Relaxed structures from a DFT study of HNEt2 adsorbed on hydroxylated anatase TiO2(001), with 4.7 terminal OH per nm²

They can include metastable forms and reference structures, such as a clean host or a free molecule. Learned potentials proposed many of the starting structures, and made any amorphous part.

A slab (C4H23NO78Ti36), relaxed in r2SCAN+rVV10 with the first 63 atoms held:
142
Lattice="11.3252 0 0 0 11.3252 0 0 0 33" pbc="T T F"
H 8.209 0.358 5
H 1.219 0.565 5.51
H 5.074 3.08 5.616
O 7.602 0.597 5.709
H 11.316 2.146 5.725
O 0.296 0.587 5.818
O 3.492 0.589 5.821
H 3.692 1.567 5.768
H 7.426 2.144 5.76
O 11.254 3.138 5.788
O 4.137 3.077 5.883
O 7.269 3.125 5.881
O 0.017 5.879 6.621
O 3.733 5.895 6.627
O 7.56 5.909 6.598
O 11.28 9.149 6.622
O 3.805 9.166 6.598
O 7.571 9.197 6.658
Ti 11.31 4.165 7.205
Ti 3.755 10.856 7.22
Ti 7.536 10.867 7.233
Ti 3.772 4.221 7.28
Ti 7.527 4.213 7.252
Ti 11.322 10.812 7.269
Ti -0.001 7.499 7.414
Ti 3.772 7.538 7.405
Ti 7.549 7.511 7.417
O 9.453 11.131 7.65
O 5.666 11.151 7.643
O 1.909 3.917 7.657
O 9.411 4.004 7.693
O 5.644 4.198 7.778
O 5.663 7.532 7.775
O 9.434 7.519 7.785
O 1.884 7.566 7.78
O 1.871 10.9 7.752
O 3.765 3.738 9.233
O 7.541 3.722 9.218
O 11.323 3.737 9.187
O 7.551 11.246 9.197
O 11.315 11.25 9.237
O 3.781 11.277 9.204
O 3.774 7.502 9.328
O 7.546 7.479 9.333
O 11.324 7.494 9.337
Ti 1.874 3.714 9.639
Ti 9.431 3.734 9.633
Ti 5.655 11.305 9.639
Ti 9.438 11.298 9.65
Ti 5.659 3.75 9.663
Ti 1.887 7.501 9.727
Ti 5.658 7.518 9.728
Ti 9.437 7.51 9.728
Ti 1.89 11.271 9.658
O 1.877 1.839 10.058
O 5.665 1.846 10.059
O 9.434 1.844 10.06
O 1.883 5.615 10.093
O 5.657 5.631 10.125
O 9.435 5.617 10.103
O 1.894 9.389 10.119
O 5.66 9.404 10.093
O 9.427 9.398 10.096
O 5.64 11.285 11.605
O 9.446 11.296 11.637
O 1.88 3.724 11.674
O 5.672 3.725 11.692
O 9.414 3.727 11.681
O 1.871 7.512 11.671
O 5.655 7.516 11.697
O 9.444 7.508 11.687
O 1.884 11.294 11.653
Ti 1.874 9.413 12.043
Ti 5.651 9.411 12.028
Ti 9.446 9.414 12.031
Ti 5.645 1.832 12.07
Ti 1.875 1.854 12.115
Ti 9.452 1.861 12.101
Ti 1.873 5.608 12.093
Ti 5.661 5.591 12.12
Ti 9.438 5.598 12.124
O 3.766 9.414 12.436
O 7.546 9.411 12.414
O 11.323 9.422 12.441
O 7.546 1.804 12.499
O 3.773 1.855 12.532
O 11.315 1.859 12.549
O 3.773 5.624 12.527
O 11.319 5.596 12.545
O 7.539 5.634 12.574
O 5.672 1.411 13.972
O 1.891 6.031 13.992
O 1.882 9.395 14
O 5.661 9.435 13.977
O 9.43 9.38 13.976
O 1.909 1.615 14.071
O 9.387 1.636 14.09
O 5.628 5.767 14.114
O 9.447 5.853 14.076
Ti 7.546 9.364 14.327
Ti 7.535 1.332 14.431
Ti 3.768 9.406 14.355
Ti 11.32 9.407 14.38
Ti 3.788 1.385 14.507
Ti 7.552 6.037 14.542
Ti 0.01 6.084 14.523
Ti 3.764 6.082 14.479
Ti 0.009 1.422 14.564
O 7.523 7.742 15.136
O 3.814 7.756 15.131
O 7.593 11.01 15.134
O 11.301 7.772 15.185
O 3.758 11.029 15.171
O 11.286 11.019 15.204
O 7.189 2.425 15.933
O 4.102 2.464 15.897
O 11.289 2.477 15.911
H 0.143 3.962 15.898
O 3.396 4.934 15.885
O 0.25 4.979 15.892
H 3.86 3.435 15.951
H 7.462 4.013 15.96
O 7.584 4.996 15.977
H 6.228 2.434 16.116
H 2.446 4.912 16.103
H 9.189 0.154 16.952
H 10.183 2.294 17.001
H 8.527 2.331 17.274
N 9.419 2.071 17.722
H 0.235 0.408 17.798
C 9.417 0.591 17.926
H 10.148 4.694 17.87
H 8.445 4.581 18.313
C 10.744 0.079 18.442
H 10.73 10.314 18.425
H 8.592 0.356 18.602
C 9.459 4.359 18.648
C 9.642 2.887 18.945
H 10.655 2.676 19.287
H 10.942 0.394 19.467
H 9.657 4.938 19.551
H 8.943 2.533 19.707
